Relaxed surfaces of Sc3S4Li (R-3m)

Miller indices refer to the conventional cell with roughly a = 3.7 Å, c = 36.0 Å. A slab's termination, or an adsorbate's site, needn't be the most stable one. Unless it was free, the lattice is the bulk crystal's, which may come from another functional.

A (0001) slab (1 Li, 4 S and 3 Sc atoms), relaxed in r2SCAN+rVV10 with the first 4 atoms held:
8
Lattice="3.6725 0 0 -1.8363 3.1805 0 0 0 25.3817" pbc="T T F"
S 0 2.12 10.41
Sc 0 0 11.914
S 1.836 1.06 13.419
Sc 0 2.12 14.941
S 0 0 7.448
Sc 1.836 1.06 8.693
S 0 0 16.526
Li 1.836 1.06 17.48

A (01-18) slab (4 Li, 16 S and 12 Sc atoms), relaxed in r2SCAN+rVV10:
32
Lattice="3.6725 0 0 0 14.7235 0 0 0 22.7561" pbc="T T F"
S 0 3.55 7.326
S 0 11.078 7.332
S 0 7.501 7.445
S 0 14.72 7.373
Li 1.836 5.381 7.581
Sc 1.836 1.881 7.663
Sc 1.836 9.245 7.667
Sc 1.836 12.889 7.699
Li 0 3.693 9.964
Sc 0 11.138 10.028
S 1.836 1.801 10.105
S 1.836 5.562 10.063
Sc 0 7.335 10.07
S 1.836 9.242 10.12
Sc 0 14.689 10.092
S 1.836 12.911 10.158
S 0 7.376 12.598
S 0 11.044 12.636
S 0 0.001 12.693
S 0 3.762 12.651
Sc 1.836 5.598 12.665
Sc 1.836 9.148 12.728
Sc 1.836 12.952 12.686
Li 1.836 1.87 12.792
Sc 0 3.682 15.093
Sc 0 7.398 15.057
Sc 0 11.042 15.089
Li 0 0.182 15.175
S 1.836 12.786 15.311
S 1.836 2.013 15.43
S 1.836 5.567 15.383
S 1.836 9.209 15.424

A (0 1 -1 11) slab (10 Li, 40 S and 30 Sc atoms), relaxed in r2SCAN+rVV10:
80
Lattice="7.345 0 0 1.8363 16.7585 0 0 0 26.3206" pbc="T T F"
Li 7.345 13.516 7.7
S 1.816 15.022 7.697
S 5.529 15.022 7.697
S 3.666 1.769 8.196
S 7.351 1.769 8.196
Sc 3.672 16.678 8.216
Sc 7.345 16.722 8.231
Sc 5.509 3.453 8.845
S 3.675 5.307 8.807
S 7.343 5.306 8.807
Sc 1.836 3.464 8.855
S 3.672 8.809 9.268
S 7.346 8.816 9.265
Sc 1.835 7.109 9.362
Sc 5.51 7.112 9.359
Li 1.862 10.546 9.809
Li 5.483 10.547 9.811
S 7.345 12.602 9.925
S 3.672 12.59 9.984
Sc 1.883 14.374 10.195
Sc 5.462 14.374 10.195
S 3.673 16.224 10.63
S 7.345 16.217 10.658
Sc 3.651 1.324 10.862
Sc 7.367 1.324 10.863
S 1.836 3.082 11.288
S 5.509 3.07 11.278
Sc 3.663 4.872 11.484
Sc 7.354 4.871 11.485
S 1.836 6.676 11.771
S 5.509 6.668 11.765
Li 3.675 8.561 11.902
Li 7.343 8.565 11.893
S 1.835 10.379 12.28
S 5.51 10.379 12.281
Sc 3.672 12.151 12.51
Sc 7.346 12.156 12.513
S 1.831 13.997 12.823
S 5.514 13.996 12.823
Sc 3.672 15.807 13.115
Sc 7.345 15.816 13.205
S 3.667 0.868 13.498
S 7.351 0.867 13.498
Sc 1.836 2.708 13.807
Sc 5.51 2.713 13.81
S 3.671 4.485 14.04
S 7.346 4.485 14.04
Li 1.838 6.299 14.427
Li 5.506 6.303 14.419
S 7.345 8.188 14.549
S 3.672 8.196 14.555
Sc 1.827 9.993 14.835
Sc 5.518 9.992 14.836
S 3.673 11.794 15.042
S 7.345 11.782 15.033
Sc 1.815 13.54 15.458
Sc 5.53 13.54 15.458
S 3.673 15.405 15.662
S 7.345 15.398 15.69
Sc 3.719 0.49 16.126
Sc 7.298 0.49 16.125
S 5.509 2.274 16.336
S 1.836 2.262 16.396
Li 3.699 4.317 16.51
Li 7.319 4.318 16.511
Sc 3.671 7.752 16.962
Sc 7.346 7.755 16.958
S 1.836 6.048 17.055
S 5.509 6.055 17.053
S 1.838 9.558 17.513
S 5.507 9.557 17.514
Sc 3.673 11.411 17.475
Sc 7.345 11.4 17.466
S 1.83 13.095 18.124
S 5.515 13.095 18.125
Sc 3.673 14.9 18.089
Sc 7.345 14.945 18.105
Li 1.836 1.348 18.621
S 1.857 16.601 18.624
S 5.488 16.601 18.624

A (01-15) slab (8 Li, 32 S and 24 Sc atoms), relaxed in r2SCAN+rVV10:
64
Lattice="7.345 0 0 1.8363 13.151 0 0 0 26.5427" pbc="T T F"
S 3.696 1.317 7.714
S 7.322 1.318 7.714
Li 5.508 2.782 7.804
Sc 7.346 12.898 8.372
Sc 3.672 12.978 8.353
S 1.849 11.043 8.463
S 5.497 11.043 8.464
S 1.835 7.517 9.113
S 5.51 7.506 9.12
Sc 3.674 9.331 9.142
Sc 7.344 9.334 9.138
Sc 3.648 5.822 9.807
Sc 7.37 5.822 9.806
S 1.836 4.058 9.934
S 5.509 4.055 9.87
Li 3.604 2.086 10.229
Li 7.413 2.087 10.231
S 1.836 0.228 10.766
S 5.509 0.221 10.772
Sc 1.835 11.578 11.143
Sc 5.51 11.578 11.143
S 7.346 9.849 11.542
S 3.672 9.853 11.542
Sc 1.839 8.088 11.751
Sc 5.507 8.093 11.758
S 3.677 6.251 12.216
S 7.341 6.253 12.215
Sc 1.838 4.373 12.532
Sc 5.507 4.371 12.542
S 3.674 2.645 12.853
S 7.344 2.646 12.853
Li 1.834 0.809 13.281
Li 5.511 0.804 13.262
S 1.838 12.118 13.69
S 5.507 12.119 13.689
Sc 3.674 10.393 14.001
Sc 7.343 10.391 14.01
S 1.841 8.511 14.327
S 5.504 8.513 14.327
Sc 3.675 6.672 14.785
Sc 7.343 6.676 14.791
S 1.836 4.915 15.001
S 5.509 4.912 15
Sc 3.671 3.186 15.4
Sc 7.346 3.187 15.4
S 1.836 1.392 15.771
S 5.509 1.385 15.777
Li 5.577 12.678 16.313
Li 9.114 12.677 16.312
S 7.346 10.707 16.609
Sc 1.812 8.942 16.737
Sc 5.533 8.942 16.736
S 3.672 10.709 16.673
Sc 1.838 5.43 17.405
Sc 5.507 5.433 17.401
S 7.346 7.248 17.43
S 3.671 7.258 17.423
S 3.684 3.722 18.079
S 7.333 3.722 18.079
Sc 5.509 1.786 18.19
Sc 1.835 1.866 18.171
Li 3.673 11.982 18.738
S 3.649 0.296 18.829
S 7.368 0.295 18.828
